Relaxed structures: P63/mmc BN(0001) on R-3m GeSb2Te4(0001)

3 cells of BN(0001) on 1 of GeSb2Te4(0001), with [01-10] along [1-210]; the film is strained by −1.7% and −1.7% in the plane and −1.2% along its normal. The learned potential PET-MAD placed the film on the substrate, for up to three pairs of terminations. DFT then relaxed up to 6 Å on each side of the interface, with the rest of the substrate held and the rest of the film rigid, and the same atoms of each slab alone.

The strained slab of P63/mmc BN(0001) alone (18 B and 18 N atoms), relaxed in r2SCAN+rVV10:
36
Lattice="4.2598 0 0 -2.1299 3.6891 0 0 0 30.24" pbc="T T F"
N 1.781 0.047 6.917
B 3.201 0.047 6.915
N -0.349 1.276 6.917
B 1.071 1.276 6.914
B -1.059 2.506 6.914
N 1.781 2.506 6.917
B 1.77 0.054 10.21
N 3.19 0.054 10.21
B -0.36 1.284 10.21
N 1.06 1.284 10.21
N -1.069 2.513 10.21
B 1.77 2.514 10.211
N 1.772 0.063 13.52
B 3.193 0.063 13.52
N -0.357 1.293 13.52
B 1.062 1.293 13.52
B -1.067 2.523 13.52
N 1.773 2.523 13.52
B 1.772 0.063 16.717
N 3.193 0.063 16.717
B -0.357 1.293 16.717
N 1.062 1.293 16.717
N -1.067 2.523 16.717
B 1.773 2.523 16.717
N 1.772 0.047 20.018
B 3.192 0.047 20.018
N -0.358 1.277 20.018
B 1.063 1.277 20.018
B -1.067 2.507 20.018
N 1.772 2.507 20.018
B 1.779 0.058 23.326
N 3.199 0.058 23.324
B -0.351 1.288 23.326
N 1.069 1.288 23.324
N -1.061 2.518 23.324
B 1.779 2.518 23.326
